Relaxed structures from a DFT study of Te on As's site at the Ga core of the 90° Shockley partial in GaAs (F-43m)

They can include metastable forms and reference structures, such as a clean host or a free molecule. Learned potentials proposed many of the starting structures, and made any amorphous part.

The defect in the dipole's cell (As287Ga288Te, charge -1), relaxed in r2SCAN:
576
Lattice="19.6274 -19.6999 0.0151 21.968 19.6999 -0.0305 0 0 16.0337" pbc="T T T"
As 20.429 -16.823 0.023
Ga 22.712 -15.986 0.021
As 15.677 -13.537 0.016
As 22.619 -13.53 0.014
Ga 17.995 -12.712 0.017
Ga 24.895 -12.66 0.006
As 10.979 -10.261 0.023
As 17.967 -10.25 0.014
As 24.876 -10.221 0.004
Ga 20.286 -9.431 0.012
As 20.325 -6.972 0.013
As 27.204 -6.978 0.002
Ga 8.587 -6.155 0.022
Ga 29.512 -6.188 0.014
Ga 15.704 -6.15 0.008
Ga 22.643 -6.144 0.009
As 8.497 -3.692 0.025
As 15.839 -3.691 0.003
As 22.77 -3.687 0.009
As 29.567 -3.737 0.005
Ga 3.812 -2.866 0.024
Ga 18.199 -2.866 0.011
Ga 25.097 -2.859 0.002
As 18.535 -0.422 0.012
Ga 1.131 0.421 0.046
Ga 20.861 0.424 0.004
As 35.446 2.816 0.002
As 21.144 2.874 0.005
As 14.359 3.019 -0.005
Ga 30.601 3.609 0.047
Ga 23.481 3.704 0.004
Ga 37.751 3.702 -0.005
Ga 16.649 3.763 0.004
As 30.602 6.099 0.013
As 16.712 6.194 0.004
As 23.584 6.16 0.003
Ga 32.939 6.946 -0.002
Ga 19.007 7 0.001
Ga 25.917 6.966 0.006
As 12.131 9.42 -0.014
As 19.023 9.445 0.001
As 25.945 9.43 0.001
Ga 14.435 10.202 0.008
Ga 28.271 10.244 0.008
Ga 21.323 10.266 -0.003
As 14.412 12.632 0.033
As 21.283 12.718 -0.006
As 28.238 12.711 -0.004
Ga 16.691 13.471 -0.02
Ga 23.585 13.541 -0.007
As 23.48 15.996 -0.012
Ga 18.856 16.799 -0.022
As 3.469 -0.412 0.091
Ga 7.719 0.499 0.068
Ga 31.887 -3.023 0.15
Ga 13.932 0.638 0.29
As 32.46 -0.633 0.585
Ga 11.76 0.676 1.457
As 34.709 -0.62 1.744
As 12.275 -3.613 1.907
As 10.962 2.963 1.914
Ga 8.7 7.023 1.949
As 16.977 -16.821 2.022
Ga 19.276 -15.986 2.026
As 19.165 -13.532 2.02
As 26.037 -13.481 1.997
Ga 14.467 -12.754 2.021
Ga 21.467 -12.708 2.017
As 14.466 -10.269 2.016
As 21.438 -10.254 2.013
As 28.304 -10.249 1.99
Ga 30.612 -9.49 2.002
Ga 9.815 -9.408 2.033
Ga 16.798 -9.438 2.021
Ga 23.738 -9.418 2.012
As 30.601 -7.067 2.01
As 16.841 -6.968 2.027
As 23.773 -6.969 2.011
As 9.827 -6.912 2.024
Ga 19.179 -6.151 2.019
Ga 26.081 -6.153 2.005
Ga 12.185 -6.098 1.965
As 5.029 -3.674 2.033
As 19.311 -3.691 2.025
As 26.186 -3.701 2.006
Ga 35.116 -3.034 1.987
Ga 21.652 -2.853 2.011
Ga 28.501 -2.906 2.019
Ga 14.716 -2.815 1.991
As 28.812 -0.453 1.972
As 21.985 -0.407 2
Ga 17.515 0.418 2.043
Ga 24.355 0.42 1.965
Ga 39.271 0.424 1.99
As 4.229 2.879 2.01
As 17.719 2.874 2.009
As 24.646 2.87 1.995
Ga 34.15 3.563 2
Ga 20.026 3.705 2.011
Ga 27.027 3.651 2.01
Ga 6.468 3.787 1.988
Ga 13.217 3.842 1.977
As 27.092 6.127 2.002
As 34.101 6.068 1.995
As 20.129 6.16 2.006
As 13.272 6.254 2.004
Ga 29.44 6.93 2.031
Ga 15.581 6.995 2.01
Ga 22.441 6.986 2.008
As 15.582 9.425 2.018
As 22.473 9.444 2.004
As 29.461 9.421 2.011
Ga 17.871 10.25 2.006
Ga 24.789 10.267 2.005
As 17.829 12.695 2.004
As 24.761 12.729 2.001
Ga 20.114 13.526 1.997
Ga 27.079 13.561 2.007
As 20.004 15.977 1.989
Ga 22.282 16.816 1.988
As 21.965 19.273 1.996
Ga 32.901 -6.324 2.075
Ga 7.347 -2.8 2.074
As 15.227 -0.403 2.079
Ga 4.634 0.43 2.088
As 31.713 2.78 2.091
As 32.882 -3.913 2.153
As 7.022 -0.339 2.224
Ga 31.119 0.38 2.318
As 11.781 -0.385 3.704
Ga 11.177 -2.773 3.937
As 38.076 -0.433 3.931
Ga 35.678 0.391 3.917
Ga 9.848 3.827 3.95
As 9.844 6.25 3.947
As 20.432 -16.823 4.029
Ga 22.718 -15.987 4.032
As 15.669 -13.553 4.022
As 22.613 -13.537 4.021
Ga 17.988 -12.723 4.022
Ga 24.899 -12.701 4.018
As 10.98 -10.273 4.031
As 17.967 -10.262 4.02
As 24.863 -10.258 4.014
Ga 27.161 -9.457 4.001
Ga 13.303 -9.409 4.016
Ga 20.284 -9.438 4.017
As 20.326 -6.981 4.017
As 27.163 -7.026 4.009
As 13.329 -6.919 4.003
Ga 29.466 -6.279 4.012
Ga 15.682 -6.118 4.029
Ga 22.641 -6.145 4.013
Ga 8.67 -6.016 4.034
As 29.485 -3.867 4.018
As 36.222 -3.757 4.033
As 22.766 -3.692 4.01
As 15.784 -3.65 4.046
As 8.696 -3.501 4.041
Ga 3.782 -2.879 4.026
Ga 25.087 -2.864 4.011
Ga 18.168 -2.849 4.027
As 3.433 -0.424 4.031
As 25.391 -0.419 3.998
Ga 1.112 0.42 4.012
Ga 20.874 0.422 4.029
Ga 27.736 0.354 4.026
As 28.157 2.812 4.034
As 35.402 2.843 3.996
As 14.286 2.875 3.962
As 21.158 2.873 4.008
As 7.57 3.011 3.997
Ga 16.586 3.69 4.007
Ga 23.498 3.697 4.005
Ga 37.736 3.685 3.987
As 16.683 6.143 4.013
As 23.6 6.161 4.004
Ga 32.937 6.929 4.01
Ga 12.137 7.032 4.007
Ga 18.984 6.969 4.01
Ga 25.934 6.978 4.004
As 19.009 9.421 4.009
As 12.128 9.453 4.008
As 25.971 9.451 4.002
Ga 14.441 10.203 4.031
Ga 21.308 10.252 4.007
Ga 28.302 10.289 4.009
As 21.269 12.707 4.003
As 28.306 12.777 4.002
Ga 16.68 13.496 4.014
Ga 23.569 13.53 4.001
As 23.456 15.985 3.993
Ga 18.84 16.816 3.985
Ga 31.742 -3.037 4.135
As 18.526 -0.406 4.084
Ga 14.084 0.4 4.074
Ga 30.57 3.593 4.104
As 30.596 6.086 4.057
As 14.419 12.624 4.06
Ga 8.083 0.628 4.297
As 31.329 -0.668 4.484
Ga 10.311 0.613 5.35
As 28.94 -0.543 5.932
As 10.943 2.934 5.916
As 16.947 -16.83 6.026
Ga 19.254 -16 6.028
As 19.152 -13.543 6.028
As 26.039 -13.494 6.029
Ga 14.497 -12.721 6.028
Ga 21.457 -12.719 6.025
As 21.426 -10.263 6.023
As 14.481 -10.25 6.015
As 28.305 -10.25 6.004
Ga 30.607 -9.466 6.025
Ga 9.816 -9.407 6.034
Ga 16.809 -9.432 6.022
Ga 23.726 -9.428 6.014
As 16.851 -6.97 6.019
As 23.754 -6.981 6.019
As 30.596 -7.045 6.03
As 9.826 -6.91 6.035
Ga 19.185 -6.154 6.02
Ga 26.061 -6.174 6.013
Ga 12.172 -6.065 6.019
As 5 -3.703 6.019
As 19.315 -3.699 6.018
As 26.144 -3.733 6.019
As 12.231 -3.574 6.021
Ga 21.652 -2.863 6.015
Ga 28.435 -2.917 5.995
Ga 35.06 -2.918 6.027
Ga 7.3 -2.809 6.023
As 34.789 -0.462 5.988
As 21.976 -0.417 6.022
Ga 24.299 0.426 6.006
Ga 39.223 0.41 5.961
As 4.228 2.882 6.019
As 17.699 2.868 6.016
As 24.626 2.874 6.015
Ga 13.235 3.726 5.976
Ga 20.02 3.69 6.009
Ga 26.993 3.686 6.014
Ga 34.213 3.662 6.04
Ga 6.487 3.768 6.025
As 20.126 6.149 6.011
As 34.146 6.133 6.014
As 13.258 6.172 5.993
As 27.079 6.152 6.016
Ga 8.702 7.018 5.968
Ga 15.558 6.969 6.018
Ga 22.441 6.974 6.008
Ga 29.425 6.956 6.041
As 15.574 9.407 6.034
As 22.47 9.433 6.007
As 29.457 9.439 6.021
Ga 17.866 10.238 6.013
Ga 24.786 10.252 6.006
As 17.828 12.683 6.013
As 24.752 12.713 6.001
Ga 20.109 13.534 6.004
Ga 27.065 13.541 6
As 20 15.989 5.995
Ga 22.28 16.826 5.995
As 21.962 19.284 5.98
Ga 32.895 -6.276 6.071
As 32.854 -3.859 6.119
Ga 14.644 -2.784 6.068
As 6.752 -0.396 6.086
Ga 4.471 0.42 6.057
Ga 17.34 0.423 6.082
As 31.885 2.803 6.106
As 14.951 -0.335 6.215
Ga 32.479 0.396 6.302
As 10.189 -0.391 7.643
Ga 10.811 -2.78 7.922
Ga 27.763 0.376 7.89
Ga 9.869 3.784 7.933
As 20.422 -16.827 8.032
Ga 22.706 -15.992 8.029
As 15.673 -13.544 8.035
As 22.613 -13.537 8.027
Ga 17.988 -12.716 8.035
Ga 24.89 -12.671 8.017
As 10.976 -10.268 8.042
As 17.963 -10.255 8.032
As 24.865 -10.233 8.019
Ga 13.307 -9.431 8.021
Ga 20.28 -9.435 8.028
Ga 27.167 -9.434 8.005
As 13.352 -6.954 7.998
As 20.316 -6.978 8.03
As 27.179 -6.999 8.017
Ga 29.48 -6.216 8.03
Ga 8.591 -6.123 8.037
Ga 15.699 -6.146 8.025
Ga 22.631 -6.149 8.025
As 29.505 -3.786 8.014
As 36.209 -3.762 8.02
As 8.501 -3.663 8.038
As 15.829 -3.688 8.023
As 22.747 -3.695 8.028
Ga 3.806 -2.867 8.032
Ga 18.191 -2.87 8.026
Ga 25.065 -2.862 8.015
As 18.535 -0.426 8.028
As 25.392 -0.421 8.001
As 38.204 -0.436 8
Ga 35.874 0.348 8.017
Ga 1.107 0.415 8.038
Ga 20.855 0.422 8.012
As 28.155 2.827 8.004
As 35.433 2.808 8.024
As 7.626 2.89 8.001
As 21.144 2.871 8.019
As 14.365 3.009 8.011
Ga 23.481 3.7 8.017
Ga 37.734 3.694 8.014
Ga 16.649 3.759 8.021
As 30.595 6.077 8.036
As 9.839 6.215 7.963
As 16.714 6.191 8.022
As 23.585 6.158 8.018
Ga 32.931 6.933 8.021
Ga 12.138 6.995 7.993
Ga 19.009 6.998 8.016
Ga 25.918 6.969 8.021
As 12.132 9.421 8
As 19.024 9.443 8.017
As 25.947 9.433 8.016
Ga 14.429 10.222 8.036
Ga 21.322 10.266 8.01
Ga 28.274 10.251 8.025
As 21.28 12.719 8.006
As 28.245 12.719 8.012
Ga 16.674 13.499 8.011
Ga 23.581 13.541 8.005
As 23.474 15.996 7.996
Ga 18.836 16.806 8.003
Ga 31.789 -3.017 8.145
As 3.447 -0.416 8.089
Ga 7.902 0.412 8.067
Ga 30.567 3.576 8.075
As 14.398 12.655 8.068
Ga 13.903 0.629 8.285
As 32.206 -0.655 8.486
Ga 11.655 0.615 9.291
As 12.239 -3.577 9.877
As 34.632 -0.512 9.916
As 10.967 2.932 9.915
As 16.975 -16.826 10.036
Ga 19.27 -15.989 10.037
As 19.164 -13.535 10.035
As 26.038 -13.49 10.004
Ga 14.461 -12.763 10.039
Ga 21.465 -12.712 10.03
As 14.463 -10.277 10.03
As 21.433 -10.258 10.029
As 28.304 -10.243 10.003
Ga 30.617 -9.491 10.015
Ga 9.814 -9.403 10.047
Ga 16.794 -9.441 10.038
Ga 23.732 -9.425 10.026
As 30.607 -7.071 10.017
As 16.835 -6.971 10.043
As 23.76 -6.977 10.027
As 9.826 -6.905 10.035
Ga 19.171 -6.155 10.037
Ga 26.066 -6.168 10.02
Ga 12.174 -6.062 9.965
As 5.022 -3.674 10.045
As 19.296 -3.695 10.045
As 26.151 -3.718 10.019
Ga 21.633 -2.858 10.031
Ga 28.457 -2.925 10.017
Ga 35.1 -2.9 10.025
Ga 14.683 -2.809 10.004
As 28.696 -0.468 9.966
As 21.923 -0.409 10.037
Ga 24.265 0.426 9.996
Ga 39.294 0.418 10.002
As 4.226 2.879 10.017
As 17.72 2.87 10.024
As 24.627 2.871 10.02
Ga 34.16 3.537 10.032
Ga 20.026 3.7 10.026
Ga 27.008 3.665 10.019
Ga 6.472 3.774 9.967
Ga 13.21 3.829 9.985
As 27.084 6.137 10.024
As 34.096 6.051 10.017
As 13.27 6.245 10.017
As 20.13 6.156 10.021
Ga 29.438 6.925 10.047
Ga 8.696 7.032 9.956
Ga 15.577 6.993 10.025
Ga 22.441 6.985 10.021
As 15.582 9.425 10.033
As 22.473 9.444 10.018
As 29.462 9.42 10.028
Ga 17.871 10.251 10.02
Ga 24.788 10.268 10.018
As 17.83 12.696 10.015
As 24.76 12.73 10.013
Ga 20.116 13.527 10.011
Ga 27.076 13.563 10.017
As 20.009 15.975 10
Ga 22.285 16.814 9.999
As 21.98 19.271 10.003
Ga 32.887 -6.252 10.105
Ga 7.336 -2.796 10.078
As 15.211 -0.398 10.082
Ga 4.627 0.431 10.075
Ga 17.503 0.414 10.055
As 31.705 2.736 10.115
As 32.858 -3.827 10.171
As 7.005 -0.341 10.196
Ga 30.983 0.352 10.316
As 11.788 -0.386 11.604
Ga 11.171 -2.765 11.93
Ga 27.632 0.389 11.949
Ga 35.841 0.387 11.866
Ga 9.845 3.843 11.928
As 20.43 -16.824 12.041
Ga 22.714 -15.988 12.038
As 15.679 -13.545 12.038
As 22.612 -13.538 12.035
Ga 17.995 -12.718 12.037
Ga 24.898 -12.704 12.021
As 10.978 -10.275 12.044
As 17.969 -10.259 12.036
As 24.86 -10.263 12.026
Ga 27.158 -9.467 12.015
Ga 13.302 -9.409 12.024
Ga 20.286 -9.438 12.034
As 20.323 -6.982 12.035
As 27.157 -7.038 12.023
As 13.326 -6.919 11.996
Ga 29.467 -6.321 12.019
Ga 15.678 -6.117 12.045
Ga 22.637 -6.149 12.03
Ga 8.669 -6.017 12.045
As 29.459 -3.912 12.003
As 22.754 -3.697 12.03
As 36.239 -3.749 12.019
As 8.692 -3.499 12.047
Ga 3.784 -2.879 12.038
Ga 18.158 -2.85 12.046
Ga 25.071 -2.873 12.022
As 3.442 -0.423 12.032
As 25.325 -0.422 12.017
As 38.198 -0.429 11.994
Ga 1.125 0.422 12.021
As 28.145 2.818 12.044
As 35.437 2.835 12.023
As 14.29 2.879 11.972
As 21.15 2.874 12.031
As 7.556 3.038 12.003
Ga 16.59 3.689 12.021
Ga 23.487 3.705 12.023
Ga 37.748 3.695 12.005
As 16.684 6.141 12.025
As 23.595 6.167 12.024
As 9.843 6.263 11.954
Ga 32.938 6.926 12.023
Ga 12.141 7.033 12.018
Ga 18.985 6.967 12.023
Ga 25.928 6.987 12.022
As 19.012 9.418 12.02
As 12.131 9.455 12.023
As 25.968 9.458 12.02
Ga 14.441 10.215 12.04
Ga 21.311 10.251 12.021
Ga 28.301 10.291 12.023
As 21.273 12.705 12.016
As 28.304 12.78 12.016
Ga 16.689 13.508 12.022
Ga 23.572 13.53 12.015
As 23.46 15.984 12.008
Ga 18.865 16.818 12.004
As 15.774 -3.647 12.054
As 18.498 -0.406 12.111
Ga 14.068 0.411 12.068
Ga 20.842 0.425 12.067
Ga 30.579 3.577 12.115
As 30.596 6.075 12.075
As 14.423 12.641 12.063
Ga 31.681 -3.04 12.183
Ga 7.994 0.645 12.258
As 31.174 -0.637 12.674
Ga 10.283 0.716 13.106
As 28.893 -0.612 13.783
As 34.857 -0.462 13.908
As 10.941 2.952 13.906
As 16.965 -16.826 14.046
Ga 19.267 -15.994 14.048
As 19.16 -13.537 14.045
As 26.035 -13.475 14.043
Ga 14.504 -12.713 14.04
Ga 21.463 -12.716 14.042
As 21.43 -10.261 14.041
As 14.483 -10.243 14.028
As 28.309 -10.248 14.021
Ga 30.613 -9.467 14.043
Ga 9.815 -9.412 14.046
Ga 16.812 -9.429 14.038
Ga 23.73 -9.431 14.031
As 16.853 -6.968 14.034
As 23.757 -6.983 14.035
As 30.607 -7.042 14.047
As 9.825 -6.917 14.046
Ga 19.186 -6.152 14.038
Ga 26.066 -6.188 14.03
Ga 12.179 -6.096 14.019
As 5.003 -3.7 14.038
As 19.316 -3.697 14.035
As 26.139 -3.745 14.031
As 12.248 -3.606 14.002
Ga 28.445 -3.011 13.993
Ga 21.653 -2.861 14.038
Ga 35.095 -2.925 14.009
Ga 7.31 -2.824 14.031
As 21.974 -0.414 14.05
Ga 24.296 0.436 14.037
Ga 39.315 0.422 13.989
As 4.218 2.886 14.034
As 17.695 2.868 14.035
As 24.62 2.882 14.033
Ga 13.243 3.729 13.981
Ga 20.016 3.693 14.031
Ga 26.985 3.689 14.021
Ga 34.246 3.675 14.041
Ga 6.465 3.794 14.024
As 34.154 6.143 14.029
As 13.257 6.174 14.008
As 20.123 6.152 14.03
As 27.077 6.154 14.031
Ga 8.706 7.017 13.983
Ga 15.56 6.966 14.028
Ga 22.438 6.978 14.027
As 15.577 9.403 14.038
As 22.47 9.436 14.026
As 29.454 9.439 14.033
Ga 17.871 10.231 14.023
Ga 24.785 10.255 14.025
As 17.84 12.674 14.015
As 24.752 12.716 14.019
Ga 20.121 13.527 14.021
Ga 27.067 13.541 14.014
As 20.02 15.98 14.01
Ga 22.297 16.823 14.016
As 22.025 19.285 14.015
Ga 32.907 -6.276 14.079
As 32.879 -3.849 14.124
Ga 14.654 -2.787 14.085
As 6.74 -0.399 14.086
Ga 4.452 0.424 14.067
Ga 17.318 0.425 14.107
As 31.919 2.804 14.128
Ga 29.424 6.957 14.05
As 14.917 -0.333 14.227
Ga 32.6 0.411 14.351
Te 10.209 -0.412 15.63
Ga 27.908 0.404 15.938
Ga 35.933 0.372 15.911
Ga 9.872 3.774 15.941
Ga 13.313 -9.432 16.037
Ga 27.182 -9.421 16.025
As 13.356 -6.957 16.014
As 36.237 -3.791 16.001
Ga 10.872 -3.02 15.969
As 25.505 -0.418 15.969
As 38.242 -0.437 15.998
As 28.192 2.85 15.999
As 7.6 2.948 16.019
As 9.839 6.207 15.981
Ga 12.138 6.993 16.011
